Relaxed crystal structures

Mn3SeS2 (Cmcm), relaxed in r2SCAN:
{"group": "Cmcm", "cell": {"a": 11.046, "b": 6.371, "c": 6.113}, "sites": [["Mn", "4a", 0, 0, 0], ["Mn", "8e", 0.3228, 0, 0], ["Se", "4c", 0, 0.3357, 0.25], ["S", "8g", 0.3336, 0.3333, 0.25]]}

Mn3SeS2 (Immm), relaxed in r2SCAN:
{"group": "Immm", "cell": {"a": 3.716, "b": 11.125, "c": 5.266}, "sites": [["Mn", "2c", 0.5, 0.5, 0], ["Mn", "4h", 0, 0.3231, 0.5], ["Se", "2a", 0, 0, 0], ["S", "4g", 0, 0.334, 0]]}

Mn3SeS2 (Cmcm), relaxed in HSE06:
{"group": "Cmcm", "cell": {"a": 11.145, "b": 6.428, "c": 6.176}, "sites": [["Mn", "4a", 0, 0, 0], ["Mn", "8e", 0.3233, 0, 0], ["Se", "4c", 0, 0.3355, 0.25], ["S", "8g", 0.3334, 0.3334, 0.25]]}

Mn3SeS2 (Immm), relaxed in HSE06:
{"group": "Immm", "cell": {"a": 3.744, "b": 11.2, "c": 5.299}, "sites": [["Mn", "2c", 0.5, 0.5, 0], ["Mn", "4h", 0, 0.3239, 0.5], ["Se", "2a", 0, 0, 0], ["S", "4g", 0, 0.3339, 0]]}

Mn4SeS3 (Imm2), relaxed in r2SCAN:
{"group": "Imm2", "cell": {"a": 3.662, "b": 12.191, "c": 6.344}, "sites": [["Mn", "4d", 0, 0.1261, 0.99], ["Mn", "4d", 0, 0.3712, 0.0078], ["Se", "2a", 0, 0, 0.3321], ["S", "2b", 0, 0.5, 0.3317], ["S", "4d", 0, 0.2511, 0.6656]]}

Mn3SeS2 (P-62m), relaxed in r2SCAN:
{"group": "P-62m", "cell": {"a": 6.371, "c": 6.119}, "sites": [["Mn", "6i", 0.3224, 0, 0.2563], ["Se", "2c", "1/3", "2/3", 0], ["S", "1a", 0, 0, 0], ["S", "3g", 0.667, 0, 0.5]]}

Mn3TeS2 (Cmcm), relaxed in r2SCAN:
{"group": "Cmcm", "cell": {"a": 11.435, "b": 6.596, "c": 6.234}, "sites": [["Mn", "4a", 0, 0, 0], ["Mn", "8e", 0.3077, 0, 0], ["Te", "4c", 0, 0.3423, 0.25], ["S", "8g", 0.3332, 0.3352, 0.25]]}

Mn3SeS2 (Imm2), relaxed in r2SCAN:
{"group": "Imm2", "cell": {"a": 4.015, "b": 12.055, "c": 5.561}, "sites": [["Mn", "2b", 0, 0.5, 0.768], ["Mn", "4d", 0, 0.1726, 0.7359], ["Se", "2a", 0, 0, -0.0056], ["S", "4d", 0, 0.3313, -0.0027]]}

Mn3SeS2 (Cmc21), relaxed in r2SCAN:
{"group": "Cmc2_1", "cell": {"a": 12.049, "b": 6.871, "c": 6.532}, "sites": [["Mn", "4a", 0, 0.3183, 0.99], ["Mn", "8b", 0.3272, 0.3381, 0.0108], ["Se", "4a", 0, 0.33, 0.3779], ["S", "8b", 0.3309, 0.3358, 0.3793]]}
